Relaxed surfaces of Mo2O5 (C2/m)

Miller indices refer to the conventional cell with roughly a = 12.2 Å, b = 3.9 Å, c = 4.1 Å, beta = 90.3°. A slab's termination, or an adsorbate's site, needn't be the most stable one. Unless it was free, the lattice is the bulk crystal's, which may come from another functional.

A (001) slab with OH added as an adsorbate (HMo16O41), relaxed in r2SCAN+U with the first 20 atoms held:
58
Lattice="7.7464 0 0 0 12.099 0 0 0 22.974" pbc="T T F"
O 3.864 1.929 5.958
O 7.74 1.927 5.957
O 1.932 7.972 5.96
O 5.801 7.973 5.959
Mo 3.866 1.899 7.612
Mo 7.739 1.899 7.611
Mo 1.93 7.947 7.614
Mo 5.802 7.947 7.614
O 1.929 6.038 7.988
O 5.803 6.038 7.985
O 3.866 12.089 7.981
O 7.74 12.089 7.983
O 1.929 2.318 8.072
O 5.803 2.32 8.069
O 3.866 3.92 8.147
O 7.74 3.921 8.145
O 3.866 8.369 8.073
O 7.74 8.369 8.07
O 1.93 9.97 8.143
O 5.802 9.971 8.143
Mo 1.929 4.282 8.65
Mo 5.803 4.29 8.662
Mo 3.866 10.343 8.667
Mo 7.74 10.343 8.667
O 3.875 1.816 10.084
O 7.724 1.817 10.085
O 5.806 7.887 10.103
O 1.928 4.279 10.337
O 5.802 4.356 10.36
O 1.942 8.023 10.415
O 3.89 10.466 10.351
O 7.714 10.461 10.35
Mo 3.862 1.901 11.772
Mo 7.733 1.9 11.773
Mo 5.799 7.975 11.797
Mo 1.917 7.949 12.145
O 1.925 2.242 12.286
O 5.797 2.293 12.303
O 3.969 8.371 12.299
O 7.635 8.368 12.315
O 0.01 3.851 12.415
O 3.838 3.854 12.41
O 1.912 6.003 12.359
O 5.799 6.237 12.396
O 5.802 9.971 12.358
O 1.925 10.06 12.351
O 3.881 0.194 12.499
O 7.715 0.195 12.501
Mo 1.924 4.263 12.836
Mo 5.797 4.29 12.806
Mo 3.862 10.385 12.827
Mo 7.738 10.388 12.838
O 1.954 8.005 14.074
O 1.927 4.255 14.498
O 5.796 4.32 14.458
O 3.863 10.337 14.485
O 7.734 10.351 14.494
H 2.059 8.6 14.819

A (001) slab with OH added as an adsorbate (HMo16O41, net moment 1 μB), relaxed in r2SCAN+U with the first 20 atoms held:
58
Lattice="7.7464 0 0 0 12.099 0 0 0 22.974" pbc="T T F"
O 3.864 1.929 5.958
O 7.74 1.927 5.957
O 1.932 7.972 5.96
O 5.801 7.973 5.959
Mo 3.866 1.899 7.612
Mo 7.739 1.899 7.611
Mo 1.93 7.947 7.614
Mo 5.802 7.947 7.614
O 1.929 6.038 7.988
O 5.803 6.038 7.985
O 3.866 12.089 7.981
O 7.74 12.089 7.983
O 1.929 2.318 8.072
O 5.803 2.32 8.069
O 3.866 3.92 8.147
O 7.74 3.921 8.145
O 3.866 8.369 8.073
O 7.74 8.369 8.07
O 1.93 9.97 8.143
O 5.802 9.971 8.143
Mo 1.929 4.283 8.652
Mo 5.803 4.291 8.661
Mo 3.866 10.343 8.667
Mo 7.739 10.343 8.667
O 3.87 1.82 10.088
O 7.725 1.821 10.088
O 5.805 7.904 10.074
O 1.927 4.29 10.341
O 7.724 10.458 10.349
O 5.802 4.349 10.359
O 3.88 10.466 10.35
O 1.952 7.985 10.451
Mo 3.865 1.903 11.775
Mo 7.725 1.902 11.776
Mo 5.797 8.011 11.765
Mo 1.912 7.988 12.182
O 1.922 2.253 12.297
O 5.794 2.311 12.283
O 3.937 8.391 12.328
O 7.664 8.384 12.349
O 0.037 3.857 12.435
O 3.804 3.863 12.431
O 1.904 5.991 12.382
O 5.795 6.214 12.402
O 5.802 9.994 12.352
O 1.923 10.054 12.379
O 3.884 0.201 12.499
O 7.71 0.202 12.499
Mo 1.921 4.284 12.823
Mo 5.795 4.332 12.806
Mo 3.872 10.385 12.847
Mo 7.727 10.389 12.862
O 1.966 7.966 14.108
O 1.925 4.273 14.489
O 5.793 4.296 14.458
O 3.874 10.351 14.506
O 7.717 10.375 14.518
H 2.174 8.449 14.911

A (001) slab with OH added as an adsorbate (HMo16O41, net moment 1 μB), relaxed in r2SCAN+U with the first 20 atoms held:
58
Lattice="7.7464 0 0 0 12.099 0 0 0 22.974" pbc="T T F"
O 3.864 1.929 5.958
O 7.74 1.927 5.957
O 1.932 7.972 5.96
O 5.801 7.973 5.959
Mo 3.866 1.899 7.612
Mo 7.739 1.899 7.611
Mo 1.93 7.947 7.614
Mo 5.802 7.947 7.614
O 1.929 6.038 7.988
O 5.803 6.038 7.985
O 3.866 12.089 7.981
O 7.74 12.089 7.983
O 1.929 2.318 8.072
O 5.803 2.32 8.069
O 3.866 3.92 8.147
O 7.74 3.921 8.145
O 3.866 8.369 8.073
O 7.74 8.369 8.07
O 1.93 9.97 8.143
O 5.802 9.971 8.143
Mo 1.929 4.281 8.657
Mo 5.803 4.291 8.66
Mo 3.867 10.343 8.666
Mo 7.738 10.343 8.666
O 3.868 1.817 10.089
O 7.731 1.818 10.09
O 5.802 7.895 10.087
O 1.928 4.29 10.346
O 7.708 10.451 10.35
O 5.802 4.36 10.354
O 1.942 8.014 10.449
O 3.897 10.459 10.35
Mo 3.878 1.897 11.777
Mo 7.718 1.896 11.779
Mo 5.794 7.993 11.774
Mo 1.913 7.861 12.174
O 1.925 2.227 12.325
O 5.798 2.291 12.291
O 1.91 6.069 12.332
O 3.88 8.35 12.289
O 7.721 8.34 12.305
O 1.925 10.048 12.349
O 0 3.854 12.402
O 3.847 3.856 12.399
O 5.795 6.222 12.444
O 5.803 9.941 12.377
O 3.891 0.183 12.495
O 7.706 0.183 12.495
Mo 5.796 4.32 12.818
Mo 0.008 10.373 12.832
Mo 3.847 10.37 12.821
Mo 1.923 4.194 12.862
O 1.957 8.006 14.096
O 1.926 4.238 14.517
O 5.796 4.289 14.472
O 0.007 10.336 14.489
O 3.842 10.321 14.48
H 2.076 8.687 14.764

A (001) slab with OH added as an adsorbate (HMo16O41, net moment 1 μB), relaxed in r2SCAN+U with the first 20 atoms held:
58
Lattice="7.7464 0 0 0 12.099 0 0 0 22.974" pbc="T T F"
O 3.864 1.929 5.958
O 7.74 1.927 5.957
O 1.932 7.972 5.96
O 5.801 7.973 5.959
Mo 3.866 1.899 7.612
Mo 7.739 1.899 7.611
Mo 1.93 7.947 7.614
Mo 5.802 7.947 7.614
O 1.929 6.038 7.988
O 5.803 6.038 7.985
O 3.866 12.089 7.981
O 7.74 12.089 7.983
O 1.929 2.318 8.072
O 5.803 2.32 8.069
O 3.866 3.92 8.147
O 7.74 3.921 8.145
O 3.866 8.369 8.073
O 7.74 8.369 8.07
O 1.93 9.97 8.143
O 5.802 9.971 8.143
Mo 1.929 4.281 8.64
Mo 5.803 4.292 8.662
Mo 3.865 10.345 8.671
Mo 7.74 10.345 8.67
O 3.875 1.827 10.095
O 7.73 1.829 10.096
O 5.804 7.937 10.091
O 1.929 4.253 10.328
O 5.804 4.367 10.359
O 3.864 10.473 10.352
O 7.742 10.471 10.352
O 1.931 7.933 10.455
Mo 3.869 1.932 11.782
Mo 7.736 1.933 11.783
Mo 5.803 8.06 11.779
O 1.93 6.009 12.247
Mo 1.929 8.088 12.175
O 1.93 2.284 12.306
O 5.803 2.346 12.287
O 0.044 3.895 12.424
O 3.815 3.895 12.42
O 5.803 6.258 12.403
O 3.943 8.452 12.366
O 7.663 8.452 12.367
O 5.803 10.05 12.359
O 3.892 0.238 12.522
O 7.714 0.238 12.522
O 1.929 10.09 12.472
Mo 1.93 4.35 12.768
Mo 5.803 4.369 12.795
Mo 3.897 10.435 12.914
Mo 7.709 10.435 12.915
O 1.931 7.778 14.075
O 5.801 4.341 14.448
O 1.932 4.456 14.44
O 3.952 10.423 14.566
O 7.655 10.424 14.566
H 1.935 7.031 14.678

A (001) slab with O added as an adsorbate (Mo16O41, net moment 2 μB), relaxed in r2SCAN+U with the first 20 atoms held:
57
Lattice="7.7464 0 0 0 12.099 0 0 0 22.974" pbc="T T F"
O 3.864 1.929 5.958
O 7.74 1.927 5.957
O 1.932 7.972 5.96
O 5.801 7.973 5.959
Mo 3.866 1.899 7.612
Mo 7.739 1.899 7.611
Mo 1.93 7.947 7.614
Mo 5.802 7.947 7.614
O 1.929 6.038 7.988
O 5.803 6.038 7.985
O 3.866 12.089 7.981
O 7.74 12.089 7.983
O 1.929 2.318 8.072
O 5.803 2.32 8.069
O 3.866 3.92 8.147
O 7.74 3.921 8.145
O 3.866 8.369 8.073
O 7.74 8.369 8.07
O 1.93 9.97 8.143
O 5.802 9.971 8.143
Mo 1.929 4.292 8.68
Mo 5.804 4.292 8.668
Mo 3.863 10.342 8.657
Mo 7.739 10.332 8.654
O 3.896 1.855 10.071
O 5.788 7.847 10.077
O 1.906 7.863 10.092
O 7.737 10.309 10.339
O 1.976 4.441 10.361
O 5.77 4.436 10.352
O 3.85 10.399 10.356
O 0.051 2.08 10.535
Mo 3.888 1.955 11.759
Mo 1.929 7.91 11.781
Mo 5.738 7.946 11.758
Mo 7.723 1.648 12.254
O 1.999 2.31 12.265
O 5.8 2.339 12.299
O 7.685 8.169 12.327
O 3.85 8.346 12.251
O 3.875 0.164 12.417
O 3.916 3.887 12.382
O 7.68 4.406 12.391
O 5.803 9.857 12.398
O 7.699 11.964 12.444
O 2.036 6.229 12.519
O 5.589 6.205 12.518
O 1.879 9.844 12.459
Mo 1.946 4.297 12.833
Mo 5.897 4.389 12.776
Mo 3.84 10.373 12.8
Mo 7.713 10.106 12.972
O 0.103 2.295 13.851
O 5.825 4.32 14.43
O 2.035 4.31 14.477
O 3.863 10.338 14.452
O 7.687 10.071 14.628

A (001) slab with O added as an adsorbate (Mo16O41, net moment 2 μB), relaxed in r2SCAN+U with the first 20 atoms held:
57
Lattice="7.7464 0 0 0 12.099 0 0 0 22.974" pbc="T T F"
O 3.864 1.929 5.958
O 7.74 1.927 5.957
O 1.932 7.972 5.96
O 5.801 7.973 5.959
Mo 3.866 1.899 7.612
Mo 7.739 1.899 7.611
Mo 1.93 7.947 7.614
Mo 5.802 7.947 7.614
O 1.929 6.038 7.988
O 5.803 6.038 7.985
O 3.866 12.089 7.981
O 7.74 12.089 7.983
O 1.929 2.318 8.072
O 5.803 2.32 8.069
O 3.866 3.92 8.147
O 7.74 3.921 8.145
O 3.866 8.369 8.073
O 7.74 8.369 8.07
O 1.93 9.97 8.143
O 5.802 9.971 8.143
Mo 7.733 10.335 8.643
Mo 1.929 4.298 8.672
Mo 5.807 4.292 8.672
Mo 3.86 10.343 8.663
O 4.036 1.881 10.128
O 1.839 7.865 10.078
O 5.675 7.852 10.119
O 1.929 4.484 10.349
O 7.702 10.325 10.332
O 5.839 4.385 10.355
O 3.83 10.425 10.36
O 0.303 1.713 10.481
Mo 3.886 1.97 11.822
Mo 5.642 7.932 11.808
Mo 1.767 7.988 11.762
Mo 7.539 1.659 12.143
O 2.197 2.503 12.071
O 6.819 12.057 12.085
O 3.674 8.343 12.329
O 7.585 8.336 12.296
O 1.755 9.983 12.312
O 3.779 0.259 12.397
O 3.946 4.022 12.394
O 5.697 2.346 12.502
O 7.71 3.852 12.484
O 1.775 6.27 12.491
O 5.594 9.833 12.466
O 5.749 6.254 12.583
Mo 1.915 4.365 12.804
Mo 7.498 10.347 12.753
Mo 3.669 10.355 12.79
Mo 5.827 4.37 12.989
O 0.784 1.24 13.465
O 3.614 10.429 14.439
O 7.658 10.51 14.393
O 1.986 4.257 14.453
O 5.817 4.381 14.644

A (001) slab with O added as an adsorbate (Mo16O41, net moment 2 μB), relaxed in r2SCAN+U with the first 20 atoms held:
57
Lattice="7.7464 0 0 0 12.099 0 0 0 22.974" pbc="T T F"
O 3.864 1.929 5.958
O 7.74 1.927 5.957
O 1.932 7.972 5.96
O 5.801 7.973 5.959
Mo 3.866 1.899 7.612
Mo 7.739 1.899 7.611
Mo 1.93 7.947 7.614
Mo 5.802 7.947 7.614
O 1.929 6.038 7.988
O 5.803 6.038 7.985
O 3.866 12.089 7.981
O 7.74 12.089 7.983
O 1.929 2.318 8.072
O 5.803 2.32 8.069
O 3.866 3.92 8.147
O 7.74 3.921 8.145
O 3.866 8.369 8.073
O 7.74 8.369 8.07
O 1.93 9.97 8.143
O 5.802 9.971 8.143
Mo 7.731 10.338 8.645
Mo 1.93 4.299 8.67
Mo 5.81 4.292 8.673
Mo 3.857 10.343 8.664
O 4.058 1.879 10.132
O 5.655 7.841 10.123
O 1.829 7.871 10.084
O 1.922 4.481 10.346
O 7.695 10.358 10.334
O 5.863 4.377 10.355
O 3.818 10.427 10.359
O 0.343 1.61 10.472
Mo 3.916 1.964 11.826
Mo 5.63 7.92 11.814
Mo 1.746 7.989 11.769
Mo 7.616 1.63 12.136
O 2.21 2.513 12.071
O 6.711 12.089 12.101
O 3.656 8.333 12.343
O 7.565 8.354 12.281
O 1.741 9.986 12.313
O 3.765 0.265 12.394
O 3.966 4.029 12.393
O 5.57 9.828 12.446
O 5.714 2.34 12.507
O 7.736 3.758 12.507
O 1.747 6.261 12.484
O 5.772 6.235 12.575
Mo 7.462 10.381 12.73
Mo 1.944 4.357 12.81
Mo 3.65 10.353 12.786
Mo 5.849 4.344 12.992
O 0.893 1.009 13.349
O 3.609 10.443 14.435
O 7.608 10.507 14.375
O 2.015 4.262 14.46
O 5.856 4.373 14.646

A (001) slab with O2H added as an adsorbate (HMo16O42, net moment 0.2 μB), relaxed in r2SCAN+U with the first 20 atoms held:
59
Lattice="7.7464 0 0 0 12.099 0 0 0 22.974" pbc="T T F"
O 3.864 1.929 5.958
O 7.74 1.927 5.957
O 1.932 7.972 5.96
O 5.801 7.973 5.959
Mo 3.866 1.899 7.612
Mo 7.739 1.899 7.611
Mo 1.93 7.947 7.614
Mo 5.802 7.947 7.614
O 1.929 6.038 7.988
O 5.803 6.038 7.985
O 3.866 12.089 7.981
O 7.74 12.089 7.983
O 1.929 2.318 8.072
O 5.803 2.32 8.069
O 3.866 3.92 8.147
O 7.74 3.921 8.145
O 3.866 8.369 8.073
O 7.74 8.369 8.07
O 1.93 9.97 8.143
O 5.802 9.971 8.143
Mo 1.931 4.282 8.643
Mo 5.806 4.291 8.664
Mo 3.867 10.344 8.669
Mo 7.741 10.345 8.667
O 0.003 1.829 10.097
O 3.91 1.819 10.095
O 5.76 7.915 10.126
O 1.937 4.259 10.328
O 7.732 10.488 10.349
O 5.823 4.371 10.361
O 1.874 7.938 10.351
O 3.882 10.452 10.354
Mo 0.035 1.93 11.784
Mo 3.906 1.925 11.782
Mo 5.823 8.006 11.818
Mo 1.994 8.024 12.071
O 7.646 8.431 12.221
O 1.972 2.275 12.289
O 5.847 2.318 12.32
O 2.05 6.035 12.253
O 0.053 3.893 12.406
O 3.901 3.877 12.391
O 5.826 6.272 12.395
O 3.967 8.397 12.399
O 5.806 10.006 12.378
O 1.965 10.069 12.403
O 0.016 0.219 12.509
O 3.919 0.222 12.525
Mo 1.982 4.324 12.798
Mo 5.847 4.317 12.808
Mo 0.005 10.413 12.847
Mo 3.898 10.43 12.902
O 1.663 7.85 14.016
O 2.013 4.334 14.465
O 5.843 4.364 14.462
O 0.593 7.05 14.491
O 7.71 10.362 14.499
O 3.915 10.405 14.556
H 0.892 6.868 15.395

A (001) slab with O2H added as an adsorbate (HMo16O42, net moment 1 μB), relaxed in r2SCAN+U with the first 20 atoms held:
59
Lattice="7.7464 0 0 0 12.099 0 0 0 22.974" pbc="T T F"
O 3.864 1.929 5.958
O 7.74 1.927 5.957
O 1.932 7.972 5.96
O 5.801 7.973 5.959
Mo 3.866 1.899 7.612
Mo 7.739 1.899 7.611
Mo 1.93 7.947 7.614
Mo 5.802 7.947 7.614
O 1.929 6.038 7.988
O 5.803 6.038 7.985
O 3.866 12.089 7.981
O 7.74 12.089 7.983
O 1.929 2.318 8.072
O 5.803 2.32 8.069
O 3.866 3.92 8.147
O 7.74 3.921 8.145
O 3.866 8.369 8.073
O 7.74 8.369 8.07
O 1.93 9.97 8.143
O 5.802 9.971 8.143
Mo 1.929 4.286 8.659
Mo 5.803 4.291 8.664
Mo 3.867 10.343 8.664
Mo 7.739 10.342 8.663
O 3.867 1.827 10.114
O 7.734 1.835 10.111
O 5.813 7.883 10.114
O 1.926 7.939 10.186
O 1.928 4.327 10.348
O 5.803 4.369 10.355
O 3.877 10.436 10.352
O 7.728 10.43 10.352
Mo 3.866 1.914 11.802
Mo 7.734 1.918 11.8
Mo 5.806 7.974 11.803
Mo 1.929 7.968 11.882
O 1.927 2.275 12.328
O 5.8 2.291 12.324
O 3.884 8.35 12.323
O 7.724 8.347 12.349
O 3.864 3.881 12.398
O 7.734 3.881 12.404
O 1.923 6.15 12.382
O 5.804 9.95 12.395
O 1.927 9.981 12.383
O 3.871 0.177 12.501
O 7.731 0.179 12.492
O 5.801 6.22 12.478
Mo 1.926 4.296 12.848
Mo 5.798 4.313 12.849
Mo 3.865 10.367 12.852
Mo 7.738 10.373 12.858
O 1.853 7.925 14.358
O 1.931 4.324 14.512
O 5.793 4.297 14.508
O 3.863 10.322 14.51
O 7.731 10.358 14.516
O 2.889 7.303 14.893
H 2.618 7.144 15.819

A (001) slab with O2H added as an adsorbate (HMo16O42, net moment 1 μB), relaxed in r2SCAN+U with the first 20 atoms held:
59
Lattice="7.7464 0 0 0 12.099 0 0 0 22.974" pbc="T T F"
O 3.864 1.929 5.958
O 7.74 1.927 5.957
O 1.932 7.972 5.96
O 5.801 7.973 5.959
Mo 3.866 1.899 7.612
Mo 7.739 1.899 7.611
Mo 1.93 7.947 7.614
Mo 5.802 7.947 7.614
O 1.929 6.038 7.988
O 5.803 6.038 7.985
O 3.866 12.089 7.981
O 7.74 12.089 7.983
O 1.929 2.318 8.072
O 5.803 2.32 8.069
O 3.866 3.92 8.147
O 7.74 3.921 8.145
O 3.866 8.369 8.073
O 7.74 8.369 8.07
O 1.93 9.97 8.143
O 5.802 9.971 8.143
Mo 1.928 4.28 8.65
Mo 5.8 4.291 8.663
Mo 3.862 10.346 8.67
Mo 7.743 10.345 8.671
O 3.848 1.817 10.086
O 7.698 1.802 10.092
O 5.862 7.894 10.099
O 1.922 4.258 10.335
O 5.787 4.368 10.363
O 0.005 10.465 10.354
O 3.855 10.493 10.35
O 1.991 8.023 10.472
Mo 3.818 1.905 11.773
Mo 7.699 1.894 11.78
Mo 5.798 7.977 11.796
Mo 1.848 7.911 12.179
O 4.037 8.423 12.17
O 1.887 2.236 12.298
O 5.752 2.283 12.321
O 1.742 6.009 12.299
O 7.599 8.399 12.342
O 5.81 10.009 12.321
O 7.681 3.835 12.398
O 3.824 3.864 12.392
O 5.794 6.276 12.38
O 3.827 0.195 12.497
O 7.7 0.203 12.541
O 1.903 10.006 12.53
Mo 5.755 4.272 12.787
Mo 1.868 4.243 12.855
Mo 3.87 10.398 12.856
Mo 7.706 10.411 12.91
O 2.731 7.806 13.991
O 5.76 4.361 14.439
O 1.872 4.336 14.522
O 1.402 7.604 14.5
O 4.014 10.4 14.501
O 7.606 10.383 14.559
H 1.407 6.649 14.696

A (001) slab with O2H added as an adsorbate (HMo16O42, net moment 1 μB), relaxed in r2SCAN+U with the first 20 atoms held:
59
Lattice="7.7464 0 0 0 12.099 0 0 0 22.974" pbc="T T F"
O 3.864 1.929 5.958
O 7.74 1.927 5.957
O 1.932 7.972 5.96
O 5.801 7.973 5.959
Mo 3.866 1.899 7.612
Mo 7.739 1.899 7.611
Mo 1.93 7.947 7.614
Mo 5.802 7.947 7.614
O 1.929 6.038 7.988
O 5.803 6.038 7.985
O 3.866 12.089 7.981
O 7.74 12.089 7.983
O 1.929 2.318 8.072
O 5.803 2.32 8.069
O 3.866 3.92 8.147
O 7.74 3.921 8.145
O 3.866 8.369 8.073
O 7.74 8.369 8.07
O 1.93 9.97 8.143
O 5.802 9.971 8.143
Mo 1.929 4.28 8.654
Mo 5.799 4.292 8.657
Mo 3.863 10.344 8.673
Mo 7.743 10.341 8.669
O 5.828 7.897 10.048
O 3.845 1.833 10.109
O 7.702 1.814 10.107
O 1.925 4.257 10.337
O 5.783 4.343 10.352
O 0.011 10.463 10.356
O 3.861 10.485 10.356
O 1.995 8.06 10.555
Mo 5.792 8.019 11.74
Mo 3.835 1.898 11.796
Mo 7.688 1.936 11.787
O 1.865 2.207 12.319
O 5.779 2.285 12.307
O 1.802 5.996 12.339
Mo 1.843 7.881 12.258
O 3.976 8.436 12.279
O 5.856 10.048 12.335
O 3.817 3.847 12.42
O 7.699 3.847 12.36
O 5.774 6.237 12.377
O 7.637 8.428 12.393
O 7.68 0.144 12.514
O 3.843 0.183 12.498
O 1.838 10.087 12.575
Mo 5.755 4.346 12.795
Mo 1.88 4.225 12.885
Mo 3.886 10.369 12.871
Mo 7.727 10.437 12.851
O 2.612 7.89 14.107
O 5.792 4.368 14.45
O 4.04 10.409 14.512
O 7.593 10.426 14.506
O 1.853 4.312 14.552
O 1.299 7.526 14.577
H 1.418 6.585 14.798

A (001) slab with O2H added as an adsorbate (HMo16O42, net moment 1 μB), relaxed in r2SCAN+U with the first 20 atoms held:
59
Lattice="7.7464 0 0 0 12.099 0 0 0 22.974" pbc="T T F"
O 3.864 1.929 5.958
O 7.74 1.927 5.957
O 1.932 7.972 5.96
O 5.801 7.973 5.959
Mo 3.866 1.899 7.612
Mo 7.739 1.899 7.611
Mo 1.93 7.947 7.614
Mo 5.802 7.947 7.614
O 1.929 6.038 7.988
O 5.803 6.038 7.985
O 3.866 12.089 7.981
O 7.74 12.089 7.983
O 1.929 2.318 8.072
O 5.803 2.32 8.069
O 3.866 3.92 8.147
O 7.74 3.921 8.145
O 3.866 8.369 8.073
O 7.74 8.369 8.07
O 1.93 9.97 8.143
O 5.802 9.971 8.143
Mo 1.928 4.282 8.654
Mo 5.801 4.291 8.66
Mo 3.863 10.345 8.672
Mo 7.743 10.344 8.672
O 3.852 1.83 10.087
O 7.705 1.811 10.088
O 5.828 7.914 10.059
O 1.921 4.292 10.344
O 5.79 4.346 10.358
O 0.03 10.454 10.354
O 3.836 10.48 10.351
O 2.018 7.965 10.602
Mo 5.798 8.039 11.75
Mo 3.839 1.91 11.775
Mo 7.694 1.899 11.776
O 1.892 2.253 12.298
O 5.763 2.318 12.285
Mo 1.874 7.985 12.309
O 3.98 8.445 12.302
O 5.816 10.042 12.29
O 0.006 3.848 12.428
O 3.77 3.877 12.442
O 1.805 5.97 12.409
O 5.787 6.23 12.378
O 7.649 8.412 12.417
O 3.849 0.211 12.491
O 7.699 0.21 12.523
O 1.912 10.01 12.598
Mo 1.886 4.266 12.831
Mo 5.768 4.35 12.791
Mo 3.905 10.398 12.889
Mo 7.691 10.411 12.932
O 2.695 7.758 14.124
O 5.784 4.325 14.444
O 1.865 4.296 14.506
O 4.06 10.431 14.533
O 1.355 7.556 14.613
O 7.563 10.425 14.58
H 1.353 6.604 14.814

A (001) slab with O2H added as an adsorbate (HMo16O42, net moment 1 μB), relaxed in r2SCAN+U with the first 20 atoms held:
59
Lattice="7.7464 0 0 0 12.099 0 0 0 22.974" pbc="T T F"
O 3.864 1.929 5.958
O 7.74 1.927 5.957
O 1.932 7.972 5.96
O 5.801 7.973 5.959
Mo 3.866 1.899 7.612
Mo 7.739 1.899 7.611
Mo 1.93 7.947 7.614
Mo 5.802 7.947 7.614
O 1.929 6.038 7.988
O 5.803 6.038 7.985
O 3.866 12.089 7.981
O 7.74 12.089 7.983
O 1.929 2.318 8.072
O 5.803 2.32 8.069
O 3.866 3.92 8.147
O 7.74 3.921 8.145
O 3.866 8.369 8.073
O 7.74 8.369 8.07
O 1.93 9.97 8.143
O 5.802 9.971 8.143
Mo 1.93 4.284 8.651
Mo 5.807 4.292 8.659
Mo 3.866 10.34 8.664
Mo 7.742 10.342 8.669
O 3.901 1.824 10.109
O 7.744 1.831 10.12
O 5.766 7.896 10.076
O 1.93 4.264 10.335
O 1.901 7.985 10.325
O 5.823 4.35 10.352
O 3.888 10.457 10.353
O 7.725 10.475 10.355
Mo 0.015 1.905 11.807
Mo 3.904 1.951 11.788
Mo 5.808 7.998 11.765
Mo 1.978 7.929 12.063
O 7.673 8.412 12.24
O 1.983 2.23 12.307
O 5.813 2.287 12.323
O 3.9 3.872 12.345
O 1.967 6.051 12.301
O 0.018 3.854 12.42
O 5.823 6.23 12.405
O 3.933 8.405 12.389
O 5.758 10.009 12.387
O 2.026 10.108 12.412
O 3.929 0.146 12.498
O 0.005 0.18 12.507
Mo 5.836 4.339 12.823
Mo 0.004 10.36 12.838
Mo 3.868 10.435 12.815
Mo 1.959 4.271 12.861
O 1.765 8.013 14.055
O 2.016 4.247 14.519
O 5.802 4.352 14.478
O 7.691 10.338 14.489
O 3.903 10.416 14.476
O 0.741 7.215 14.638
H 0.804 7.499 15.56

A (001) slab with O2H added as an adsorbate (HMo16O42, net moment 1 μB), relaxed in r2SCAN+U with the first 20 atoms held:
59
Lattice="7.7464 0 0 0 12.099 0 0 0 22.974" pbc="T T F"
O 3.864 1.929 5.958
O 7.74 1.927 5.957
O 1.932 7.972 5.96
O 5.801 7.973 5.959
Mo 3.866 1.899 7.612
Mo 7.739 1.899 7.611
Mo 1.93 7.947 7.614
Mo 5.802 7.947 7.614
O 1.929 6.038 7.988
O 5.803 6.038 7.985
O 3.866 12.089 7.981
O 7.74 12.089 7.983
O 1.929 2.318 8.072
O 5.803 2.32 8.069
O 3.866 3.92 8.147
O 7.74 3.921 8.145
O 3.866 8.369 8.073
O 7.74 8.369 8.07
O 1.93 9.97 8.143
O 5.802 9.971 8.143
Mo 1.93 4.284 8.647
Mo 5.806 4.291 8.662
Mo 3.868 10.343 8.668
Mo 7.74 10.345 8.667
O 3.899 1.824 10.086
O 7.745 1.833 10.094
O 5.772 7.925 10.104
O 1.933 4.285 10.336
O 7.731 10.484 10.348
O 5.818 4.362 10.359
O 1.88 7.897 10.403
O 3.883 10.448 10.353
Mo 0.018 1.924 11.781
Mo 3.9 1.923 11.773
Mo 5.82 8.036 11.792
Mo 1.981 8.059 12.119
O 1.963 2.27 12.287
O 5.834 2.333 12.289
O 2.002 6.006 12.336
O 7.683 8.445 12.268
O 0.078 3.883 12.44
O 3.848 3.878 12.41
O 5.827 6.238 12.411
O 3.934 8.41 12.437
O 5.808 10.02 12.381
O 1.964 10.082 12.393
O 3.924 0.227 12.512
O 7.743 0.224 12.508
Mo 1.966 4.323 12.8
Mo 5.832 4.352 12.809
Mo 3.903 10.43 12.91
Mo 7.744 10.41 12.861
O 1.72 7.867 14.065
O 2.002 4.307 14.468
O 5.818 4.318 14.462
O 7.724 10.374 14.515
O 0.629 7.139 14.599
O 3.91 10.436 14.565
H 0.805 7.231 15.548

A (001) slab with O2H added as an adsorbate (HMo16O42, net moment 1 μB), relaxed in r2SCAN+U with the first 20 atoms held:
59
Lattice="7.7464 0 0 0 12.099 0 0 0 22.974" pbc="T T F"
O 3.864 1.929 5.958
O 7.74 1.927 5.957
O 1.932 7.972 5.96
O 5.801 7.973 5.959
Mo 3.866 1.899 7.612
Mo 7.739 1.899 7.611
Mo 1.93 7.947 7.614
Mo 5.802 7.947 7.614
O 1.929 6.038 7.988
O 5.803 6.038 7.985
O 3.866 12.089 7.981
O 7.74 12.089 7.983
O 1.929 2.318 8.072
O 5.803 2.32 8.069
O 3.866 3.92 8.147
O 7.74 3.921 8.145
O 3.866 8.369 8.073
O 7.74 8.369 8.07
O 1.93 9.97 8.143
O 5.802 9.971 8.143
Mo 1.931 4.285 8.652
Mo 5.806 4.291 8.663
Mo 3.866 10.343 8.666
Mo 7.743 10.344 8.665
O 3.909 1.813 10.088
O 7.743 1.819 10.095
O 5.758 7.877 10.117
O 1.936 4.289 10.338
O 1.88 7.951 10.304
O 7.732 10.479 10.349
O 5.821 4.37 10.36
O 3.887 10.451 10.351
Mo 0.032 1.908 11.782
Mo 3.897 1.91 11.776
Mo 5.823 7.961 11.811
Mo 2 7.955 12.033
O 7.613 8.39 12.18
O 1.965 2.252 12.273
O 5.841 2.284 12.334
O 2.03 6.072 12.341
O 3.999 8.375 12.334
O 0.017 3.868 12.393
O 3.92 3.862 12.377
O 5.822 6.265 12.389
O 1.972 10.038 12.379
O 5.817 9.977 12.353
O 0.026 0.189 12.502
O 3.909 0.203 12.515
Mo 1.976 4.271 12.847
Mo 5.839 4.27 12.807
Mo 0.019 10.386 12.83
Mo 3.899 10.408 12.866
O 1.648 8.055 13.998
O 1.999 4.201 14.504
O 5.833 4.349 14.46
O 7.685 10.344 14.482
O 3.93 10.368 14.519
O 0.824 7.101 14.639
H 0.607 7.578 15.454
